Relaxed structures: BeRuSi

In BeRuSi, a fraction x of the Ru atoms was replaced by Fe. Every composition used one cell of 12 atoms with 4 of these sites, and the atoms and the lattice relaxed.

BeRuSi (Fmm2), relaxed in r2SCAN (VASP):
{"group": "Fmm2", "cell": {"a": 4.187, "b": 4.188, "c": 7.622}, "sites": [["Be", "4a", 0, 0, 0.3365], ["Ru", "4a", 0, 0, 0.0002], ["Si", "4a", 0, 0, 0.6709]]}

BeRuSi (started in Fmm2), relaxed in PBEsol (Quantum ESPRESSO) (doubtful: it relaxed to a cell whose proportions differ from the given one's by over 8%):
{"group": "I4mm", "cell": {"a": 2.951, "c": 7.604}, "sites": [["Be", "2a", 0, 0, 0.6633], ["Ru", "2a", 0, 0, 0.0001], ["Si", "2a", 0, 0, 0.329]]}

Be4FeRu3Si4 (Imm2), relaxed in PBEsol (Quantum ESPRESSO) (doubtful: it relaxed to a cell whose proportions differ from the given one's by over 8%):
{"group": "Imm2", "cell": {"a": 4.129, "b": 8.254, "c": 7.536}, "sites": [["Be", "2a", 0, 0, 0.335], ["Be", "2b", 0, 0.5, 0.3393], ["Be", "4d", 0, 0.2469, 0.8381], ["Fe", "2a", 0, 0, 0], ["Ru", "2b", 0, 0.5, 0.0003], ["Ru", "4d", 0, 0.2505, 0.4989], ["Si", "2a", 0, 0, 0.6773], ["Si", "2b", 0, 0.5, 0.6668], ["Si", "4d", 0, 0.2443, 0.1688]]}

Be2FeRuSi2 (Amm2), relaxed in r2SCAN (VASP):
{"group": "Amm2", "cell": {"a": 4.079, "b": 4.089, "c": 7.496}, "sites": [["Be", "2a", 0, 0, 0.3392], ["Be", "2b", 0.5, 0, 0.8379], ["Fe", "2b", 0.5, 0, 0.4999], ["Ru", "2a", 0, 0, 0.9984], ["Si", "2a", 0, 0, 0.6674], ["Si", "2b", 0.5, 0, 0.1723]]}

Be2FeRuSi2 (Amm2), relaxed in PBEsol (Quantum ESPRESSO) (doubtful: it relaxed to a cell whose proportions differ from the given one's by over 8%):
{"group": "Amm2", "cell": {"a": 4.073, "b": 4.083, "c": 7.475}, "sites": [["Be", "2a", 0, 0, 0.3393], ["Be", "2b", 0.5, 0, 0.8377], ["Fe", "2b", 0.5, 0, 0.5003], ["Ru", "2a", 0, 0, 0.998], ["Si", "2a", 0, 0, 0.6671], ["Si", "2b", 0.5, 0, 0.1728]]}

Be4Fe3RuSi4 (Imm2), relaxed in PBEsol (Quantum ESPRESSO) (doubtful: it relaxed to a cell whose proportions differ from the given one's by over 8%):
{"group": "Imm2", "cell": {"a": 4.02, "b": 8.04, "c": 7.391}, "sites": [["Be", "2a", 0, 0, 0.3427], ["Be", "2b", 0, 0.5, 0.3377], ["Be", "4d", 0, 0.2537, 0.8399], ["Fe", "2b", 0, 0.5, 0.9982], ["Fe", "4d", 0, 0.2493, 0.4992], ["Ru", "2a", 0, 0, 0.9981], ["Si", "2a", 0, 0, 0.6618], ["Si", "2b", 0, 0.5, 0.6737], ["Si", "4d", 0, 0.2556, 0.1699]]}
